Relaxed structures: amorphous Si61Ba30B9 oxide

A learned potential made each cell by melting and quenching, and DFT then relaxed it at 0 K.

A cell of the glass, with its volume free (B4Ba11O63Si23), relaxed in r2SCAN+rVV10:
101
Lattice="11.4173 0 0 0 11.4173 0 0 0 11.4173" pbc="T T T"
O 3.659 9.713 0.14
O 2.897 2.082 0.347
O 9.721 0.963 0.366
Ba 1.231 10.943 0.415
Si 3.039 8.251 0.502
O 1.421 8.372 0.669
Si 8.901 11.001 0.86
O 9.797 5.665 0.979
Si 8.35 6.51 1.012
Ba 5.154 0.366 1.076
Si 10.012 4.049 1.161
O 8.997 8 1.182
Ba 5.161 5.21 1.509
O 3.673 7.298 1.626
O 10.051 10.183 1.717
O 7.587 11.272 1.685
O 0.011 3.744 1.766
O 8.724 3.448 1.998
Ba 1.057 6.265 2.125
O 7.4 6.137 2.223
O 2.91 4.302 2.53
Si 9.656 8.746 2.535
O 2.621 10.88 2.569
Ba 1.652 2.043 2.748
O 10.956 8.045 3.138
O 5.312 2.045 3.295
Si 8.651 3.427 3.617
O 8.573 8.861 3.717
Si 3.001 10.122 3.887
Si 3.127 4.544 4.083
O 9.624 4.627 4.122
O 4.629 9.832 4.072
O 9.123 1.984 4.162
O 7.167 3.753 4.201
O 2.274 8.67 4.341
Si 5.648 3.097 4.427
O 4.737 4.509 4.374
O 2.517 6.025 4.406
Ba 7.438 11.105 4.412
Ba 7.322 6.713 4.723
O 2.226 3.428 4.852
O 10.198 11.165 4.954
O 0.192 2.118 5.06
Si 10.216 1.307 5.222
Si 2.799 7.386 5.221
O 2.584 11.083 5.169
B 10.1 5.044 5.367
O 4.408 7.536 5.401
Si 5.036 9.079 5.496
Ba 10.676 8.754 5.733
O 6.558 8.934 5.783
O 9.628 6.17 5.914
O 5.486 2.674 5.971
Si 1.011 3.369 6.034
O 10.958 4.236 6.091
B 2.817 10.463 6.357
O 6.092 0.17 6.596
O 1.943 7.282 6.601
O 3.973 9.737 6.587
O 9.462 1.6 6.683
O 1.781 4.652 6.848
Si 5.413 1.485 7.092
O 1.324 2.268 7.229
O 1.822 10.261 7.258
O 3.8 1.188 7.456
Si 1.82 5.995 7.702
O 10.926 11.206 7.855
Si 9.61 0.718 8.027
Si 2.51 1.82 8.206
O 9.269 7.84 8.326
O 6.045 2.212 8.429
Ba 9.664 5.061 8.37
O 3.313 5.94 8.419
O 8.369 11.198 8.415
Si 0.941 10.817 8.49
O 7.294 6.546 8.613
B 7.972 7.777 8.643
O 0.585 6.242 8.683
O 1.805 0.643 9.122
O 7.225 8.88 9.071
Ba 4.545 9.395 9.137
O 9.858 1.798 9.221
O 3.019 2.962 9.203
O 7.08 4.402 9.563
O 0.788 9.758 9.637
Si 7.603 10.392 9.622
Si 6.451 2.932 9.792
B 6.835 5.847 9.816
Si 3.814 6.008 9.946
O 5.417 6.073 10.143
O 6.223 10.993 10.127
Ba 10.842 7.894 10.413
O 3.223 7.417 10.46
O 7.599 2.075 10.595
Si 9.213 2.051 10.688
Si 3.495 3.128 10.737
O 5.164 2.975 10.821
O 8.723 10.227 10.822
O 3.278 4.772 10.919
O 9.807 3.51 11.039
O 7.694 6.308 10.958

A cell of the glass, with its volume free (B2Ba12O61Si23), relaxed in r2SCAN+rVV10:
98
Lattice="11.3747 0 0 0 11.3747 0 0 0 11.3747" pbc="T T T"
Ba 0.848 9.82 -0.001
O 5.377 5.072 0.135
O 7.355 3.308 0.175
O 8.476 7.561 0.329
Ba 6.764 10.091 0.33
Si 8.897 2.97 0.55
O 3.381 3.239 0.46
O 9.778 10.294 0.455
O 9.009 1.434 0.969
Si 4.09 4.617 1.034
O 2.994 5.748 1.035
O 3.043 8.945 1.131
Si 2.968 1.819 1.155
O 5.286 8.075 1.285
O 9.418 4.027 1.696
Si 9.329 7.804 1.706
O 10.908 7.858 1.661
O 1.49 1.885 1.769
B 4.13 8.537 1.877
O 4.058 1.604 2.363
O 4.702 4.204 2.488
O 8.476 8.944 2.466
O 8.84 6.49 2.629
Ba 1.745 7.173 2.77
O 6.41 10.463 2.945
Si 9.13 4.948 3
Si 4.82 2.758 3.221
O 10.842 1.708 3.326
O 3.975 8.431 3.281
Si 1.056 2.063 3.364
O 6.373 2.329 3.38
Si 7.85 10.079 3.45
O 1.189 3.703 3.563
O 8.925 11.272 3.565
O 7.729 4.525 3.73
Ba 6.104 7.034 3.68
O 10.295 4.929 4.099
Si 9.713 1.091 4.27
O 1.893 1.172 4.357
Si 7.349 3.094 4.43
Ba 4.146 10.895 4.458
O 8.689 2.29 4.676
O 4.251 2.888 4.732
Si 0.426 4.562 4.751
O 1.096 6.011 4.943
O 7.834 9.221 4.877
O 4.767 5.443 5.337
O 10.341 0.552 5.652
O 6.556 3.419 5.817
Si 4.973 3.949 5.799
Ba 10.172 7.556 5.757
O 0.223 3.695 6.067
O 6.261 11.095 6.055
Si 7.251 9.888 6.289
O 0.545 9.188 6.471
O 3.337 11.098 6.866
Ba 1.571 1.634 6.98
Ba 2.818 6.365 7.016
O 8.137 6.437 7.047
O 6.606 8.62 7.044
Si 9.626 0.349 7.123
O 8.595 10.442 7.071
O 4.294 3.539 7.221
O 8.995 1.716 7.616
Ba 9.648 4.246 7.732
O 0.103 6.348 7.772
Si 6.945 7.203 7.845
Si 0.333 9.806 7.907
O 3.53 8.556 7.969
O 10.904 11.225 7.981
Si 3.223 10.102 8.098
O 5.612 6.456 8.285
Ba 6.65 1.086 8.351
O 1.679 10.254 8.742
Si 4.236 3.564 8.866
O 10.898 8.763 8.9
Si 11.327 7.188 9.126
O 3.772 1.998 9.18
O 0.299 2.795 9.153
O 3.239 4.699 9.343
O 7.67 7.835 9.264
O 5.818 3.641 9.385
O 4.102 10.71 9.392
O 10.017 6.472 9.886
B 10.828 2.26 10.028
O 8.247 0.24 10.091
O 1.228 7.135 10.107
Si 4.12 0.74 10.224
O 7.704 5.425 10.219
Si 8.482 6.865 10.253
Ba 4.066 7.376 10.3
O 10.828 0.984 10.525
O 9.894 3.211 10.624
Si 6.559 4.375 10.64
O 5.53 0.902 10.883
Ba 1.07 4.668 10.862
Si 9.429 0.305 11.154
O 2.917 0.698 11.367

A cell of the glass, with its volume free (B4Ba11O63Si23), relaxed in r2SCAN+rVV10:
101
Lattice="11.4701 0 0 0 11.4701 0 0 0 11.4701" pbc="T T T"
O 7.323 3.039 0.251
Ba 11.311 5.42 0.386
O 0.125 2.122 0.52
O 0.765 7.741 0.735
O 5.597 0.956 0.812
Ba 6.153 5.454 0.807
Si 5.655 10.78 0.889
O 2.882 4.824 0.965
Si 8.795 7.551 0.97
O 7.223 8.002 1.025
O 4.128 10.324 1.152
Si 3.893 8.649 1.345
O 9.007 6.069 1.485
Si 10.404 10.172 1.485
O 9.585 8.785 1.703
Ba 9.491 2.403 1.827
Si 1.094 8.391 2.138
O 6.571 10.137 2.067
O 5.181 8.124 2.17
B 6.547 8.58 2.151
O 0.375 9.875 2.242
O 9.651 11.37 2.23
O 4.602 3.204 2.376
Si 3.395 4.23 2.412
O 2.668 8.687 2.42
O 11.11 4.197 2.548
Ba 3.404 0.945 2.837
O 2.141 3.403 3.126
O 3.75 5.578 3.234
O 6.62 5.5 3.378
O 0.705 7.387 3.378
O 7.212 8.238 3.444
Si 0.667 3.88 3.681
Si 6.814 6.841 4.2
Ba 8.015 10.681 4.152
O 5.838 0.945 4.33
O 0.066 2.641 4.591
O 0.952 5.112 4.709
Si 1.274 6.677 4.708
Ba 6.403 3.411 4.8
Si 4.173 6.014 4.753
O 5.344 7.173 4.932
O 9.323 4.121 5.119
O 2.83 6.935 5.076
O 3.562 0.033 5.375
O 7.952 6.556 5.354
O 9.339 1.458 5.462
Si 10.204 2.8 5.541
Si 5.086 0.416 5.644
O 4.53 4.832 5.746
O 0.567 7.486 5.937
Si 8.787 5.373 6.109
O 5.893 10.496 6.096
B 10.736 7.316 6.294
O 10.207 6.091 6.506
O 10.032 8.49 6.471
Ba 3.422 9.019 6.465
Ba 11.043 11.315 6.813
O 5.355 1.501 6.93
O 10.863 2.992 7.064
O 7.863 4.617 7.167
O 8.062 9.752 7.288
Si 6.443 9.909 7.544
O 1.607 1.702 7.687
O 1.615 4.439 7.778
O 5.587 8.641 7.908
Si 9.177 8.711 7.859
Si 0.759 3.092 7.985
O 1.803 10.524 8.01
O 2.624 6.634 8.117
Ba 5.565 5.962 8.217
O 8.549 7.364 8.399
Si 5.313 1.013 8.506
O 6.32 11.206 8.534
Si 2.204 0.467 8.648
B 2.09 5.509 8.571
O 3.806 0.579 8.832
O 10.365 9.398 8.782
O 10.093 0.482 9.082
Ba 8.824 3.154 9.171
O 0.221 2.936 9.512
O 9.996 5.361 9.564
O 5.869 2.002 9.677
Si 8.803 6.416 9.758
Si 9.919 10.596 9.893
O 1.954 5.327 9.993
O 7.406 5.688 10.021
Ba 1.706 8.38 9.964
O 1.496 0.646 10.106
O 8.376 10.04 10.05
O 4.509 4.634 10.267
B 7.395 10.807 10.547
Si 1.035 2.107 10.714
O 2.487 2.874 10.814
Si 3.062 4.412 10.841
O 7.718 0.651 10.866
O 9.281 7.543 10.861
O 6.198 10.265 10.931
Si 6.544 1.777 11.194
O 10.664 10.421 11.329
O 3.648 7.981 11.415

A cell of the glass, with its volume free (B4Ba11O63Si23), relaxed in r2SCAN+rVV10:
101
Lattice="11.5833 0 0 0 11.5833 0 0 0 11.5833" pbc="T T T"
Si 0.558 2.628 0.037
Si 1.692 7.073 0.212
O 5.75 6.223 0.362
O 8.808 10.728 0.429
O 4.318 3.981 0.495
Ba 5.662 11.421 0.534
O 0.354 6.323 0.597
O 5.9 8.799 0.583
Si 4.294 5.595 0.654
O 8.146 7.278 0.716
Si 6.615 7.469 1.119
Ba 9.773 5.25 1.151
O 2.326 7.927 1.471
O 0.732 2.329 1.686
O 2.71 11.038 1.733
Si 9.073 11.288 1.905
O 10.534 0.36 2.093
O 3.916 5.962 2.208
O 7.948 0.765 2.351
O 5.719 1.498 2.632
Ba 3.399 2.425 2.714
O 6.344 7.16 2.748
Si 3.098 7.279 2.723
Si 11.548 1.405 2.772
B 7.006 1.727 2.762
O 8.977 9.953 2.845
Si 2.033 10.852 3.13
O 7.525 2.954 3.235
O 3.976 8.466 3.375
O 1.157 9.513 3.534
O 1.134 0.599 3.574
O 10.349 5.021 3.624
O 10.744 2.298 3.85
O 2.14 6.632 3.841
O 8.55 7.47 3.981
Si 7.03 6.831 4.14
Si 9.046 9.02 4.117
O 3.191 10.87 4.334
Si 10.377 3.724 4.516
O 7.067 5.262 4.541
Si 4.069 9.527 4.58
Si 7.443 3.654 4.696
O 10.51 8.798 4.714
O 5.611 10.028 4.717
Si 0.5 9.187 4.989
O 2.673 3.096 5.101
B 1.812 6.692 5.141
O 8.939 3.629 5.328
O 8.174 9.689 5.347
O 6.496 7.677 5.467
O 0.975 7.701 5.599
O 6.458 2.824 5.675
Si 6.631 9.302 5.731
O 11.376 4.086 5.767
O 3.58 8.693 5.899
O 2.165 5.711 6.015
Ba 10.14 6.412 6.041
O 0.545 10.349 6.033
Si 2.661 4.137 6.279
Ba 1.971 0.749 6.738
O 4.065 4.306 7.062
Si 6.638 2.094 7.161
B 3.65 9.152 7.226
O 6.357 9.804 7.244
O 5.558 0.856 7.323
O 11.232 1.883 7.252
Si 11.564 3.414 7.263
O 3.869 10.557 7.282
Ba 9.879 11.299 7.291
O 8.106 1.603 7.455
O 1.594 3.7 7.497
Si 5.325 10.962 7.973
O 6.21 3.279 8.232
O 10.643 4.291 8.281
O 3.648 8.393 8.294
O 11.077 6.631 8.43
Si 4.903 4.249 8.478
Ba 2.252 6.329 8.739
O 0.639 11.214 8.791
B 10.386 5.573 8.946
O 5.223 5.706 8.981
O 3.884 3.454 9.495
O 8.502 9.94 9.512
O 5.264 10.657 9.515
Ba 6.165 8.039 9.588
Ba 8.7 2.953 9.686
O 9.942 0.503 9.938
O 9.414 5.609 9.86
Si 11.508 11.575 10.182
Si 8.571 11.251 10.441
O 7.454 0.796 10.538
O 1.492 8.01 10.518
Ba 10.304 8.221 10.71
O 0.761 1.238 10.829
Ba 2.589 10.315 10.773
Si 3.472 3.002 10.998
O 1.907 3.476 11.24
O 11.556 10.363 11.206
O 3.047 6.151 11.346
O 3.763 1.516 11.435
O 10.723 3.282 11.386

A cell of the glass, with its volume free (B4Ba11O63Si23), relaxed in r2SCAN+rVV10:
101
Lattice="11.5581 0 0 0 11.5581 0 0 0 11.5581" pbc="T T T"
O 8.402 7.43 0.217
Si 0.381 5.874 0.29
O 4.699 0.978 0.686
B 0.876 3.071 0.66
Ba 4.541 3.594 0.742
Si 9.893 7.817 0.741
Ba 10.086 11.057 0.676
O 0.368 4.321 0.821
O 1.553 6.784 0.858
Si 6.018 0.159 0.986
O 10.545 6.33 0.988
O 5.671 10.112 1.011
Ba 2.633 10.906 1.236
O 0.298 2.06 1.371
O 3.549 5.688 1.597
B 2.753 6.72 1.591
O 9.787 8.56 2.227
O 6.846 0.655 2.262
O 2.915 7.903 2.378
O 0.253 11.327 2.632
Si 0.71 1.304 2.829
O 2.28 1.461 3.029
O 5.607 7.838 3.003
O 8.193 7.13 3.173
O 5.564 2.81 3.348
O 6.455 5.305 3.336
B 8.96 8.297 3.347
Ba 9.493 4.48 3.359
Si 4.099 8.328 3.423
Si 6.787 1.609 3.612
O 8.208 2.305 3.717
Si 6.688 6.894 3.789
O 3.961 9.878 3.756
O 11.387 2.139 3.964
Si 5.58 4.225 4.181
Ba 0.337 8.984 4.219
O 9.045 9.046 4.425
O 4.091 4.806 4.483
O 6.288 0.678 4.825
O 3.859 7.495 4.849
Ba 3.657 0.686 5.038
O 10.908 6.387 5.106
O 1.882 6.012 5.334
Si 3.483 6.012 5.398
O 6.661 7.108 5.362
Si 0.053 2.37 5.568
O 6.293 3.981 5.58
O 11.038 10.867 5.642
O 0.466 3.919 5.742
O 9.012 4.433 5.767
Ba 8.657 11.453 5.786
Si 0.439 5.546 5.906
O 1.147 1.318 6.156
Ba 5.526 9.329 6.2
O 1.972 10.324 6.241
O 10.211 2.12 6.358
Si 0.722 11.277 6.545
Si 9.211 3.338 6.897
O 3.96 5.808 6.928
Ba 8.807 6.746 6.855
Si 6.398 3.32 7.018
O 7.779 2.44 7.129
O 5.015 2.503 7.235
O 7.981 9.242 7.322
O 0.335 5.872 7.53
O 4.079 0.102 7.769
O 6.609 4.485 8.114
O 4.516 8.134 8.117
O 0.303 11.222 8.136
O 9.638 3.946 8.3
Si 3.962 6.669 8.326
Si 4.551 1.462 8.413
B 7.939 9.721 8.551
O 7.67 11.102 8.723
O 2.388 6.82 8.837
Si 1.198 5.708 8.896
Ba 2.519 9.725 8.937
O 1.942 4.282 9.021
O 0.787 1.979 9.125
O 5.913 1.346 9.338
O 3.486 2.222 9.392
O 4.744 5.762 9.435
Si 6.275 5.22 9.53
O 7.369 6.467 9.472
Si 0.15 0.513 9.551
Si 2.017 2.815 9.679
O 8.084 9 9.725
Si 6.554 11.505 9.83
O 10.199 0.765 10.024
O 5.48 10.317 9.972
Ba 8.589 2.743 10.091
O 0.282 5.922 10.221
Si 7.472 7.721 10.509
O 1.055 11.337 10.658
O 6.521 4.271 10.775
O 5.985 7.966 11.062
O 3.549 9.096 11.24
Si 5.104 9.3 11.242
O 7.186 0.28 11.308
O 1.926 2.879 11.331
O 10.713 8.796 11.391

A cell of the glass, with its volume free (B2Ba12O61Si23), relaxed in r2SCAN+rVV10:
98
Lattice="11.4652 0 0 0 11.4652 0 0 0 11.4652" pbc="T T T"
Si 1.161 4.163 0.071
O 11.05 4.41 0.057
O 5.676 8.934 0.112
Ba 3.425 10.265 0.117
Si 9.898 5.504 0.469
O 3.542 1.623 0.679
O 9.9 9.392 0.658
O 2.084 7.618 0.845
Ba 4.502 5.326 1.105
O 5.776 2.917 1.2
O 1.119 11.085 1.169
Ba 7.567 10.549 1.542
O 1.778 4.189 1.612
O 9.537 1.415 1.702
Si 4.812 1.766 1.745
O 5.222 0.217 1.965
O 9.742 5.69 2.013
Ba 7.886 3.711 2.332
O 6.55 6.046 2.324
Ba 11.361 7.904 2.468
Si 1.158 11.142 2.757
O 4.206 2.409 3.149
Si 9.956 1.247 3.224
Si 1.733 4.506 3.193
O 2.345 0.669 3.32
O 6.777 8.757 3.255
Si 6.452 7.206 3.411
O 11.247 0.292 3.478
O 2.818 5.682 3.453
O 1.468 9.761 3.525
O 0.277 5.037 3.647
O 4.832 7.274 3.85
O 10.271 2.745 3.869
O 8.691 0.583 4.032
Ba 4.458 10.059 3.958
Si 3.013 1.908 4.113
O 1.996 3.217 4.131
O 6.842 2.465 4.392
Si 10.683 4.159 4.524
O 9.757 7.777 4.526
O 9.292 4.99 4.686
Si 3.752 6.363 4.653
O 7.284 6.641 4.758
Si 7.426 1.102 4.986
Si 8.911 6.567 5.027
O 6.438 11.323 5.285
O 2.834 7.47 5.429
O 4.406 5.231 5.544
O 3.296 1.51 5.631
O 11.415 4 5.956
Ba 0.781 10.618 6
Ba 6.728 4.198 6.192
O 8.103 1.597 6.435
O 3.499 9.558 6.445
B 3.259 8.243 6.535
Ba 7.837 9.312 6.493
O 9.715 10.907 6.635
O 8.826 6.531 6.681
Ba 2.692 3.844 6.92
O 10.654 1.823 7.119
Si 9.331 0.86 7.245
Si 10.987 3.384 7.441
O 0.541 8.649 7.364
Ba 4.818 0.317 7.582
O 3.536 7.471 7.662
O 9.592 4.206 7.774
O 5.1 2.949 7.878
Si 9.409 5.807 8.007
O 0.719 3.584 8.42
O 10.749 6.529 8.469
O 7.08 10.908 8.461
O 4.733 5.4 8.676
Si 0.02 7.996 8.684
O 8.999 0.848 8.835
Si 4.439 7 8.881
O 8.119 5.91 8.98
O 5.786 7.921 9.027
Si 5.084 3.86 9.177
B 7.924 0.01 9.37
O 10.393 8.933 9.51
O 3.101 0.831 9.682
O 1.216 7.748 9.759
O 6.528 3.979 9.905
O 3.934 3.396 10.225
Si 7.433 5.261 10.284
O 3.667 7.163 10.298
O 8.041 8.381 10.439
Si 6.472 8.032 10.56
Si 3.032 2.072 10.676
O 7.985 11.371 10.699
O 1.93 5.377 10.801
O 6.459 6.388 10.94
Si 2.114 7.008 10.854
Si 9.606 8.455 10.872
Ba 10.602 0.469 11.041
O 1.529 2.702 10.951
O 10.148 6.923 11.178
O 8.561 4.761 11.306
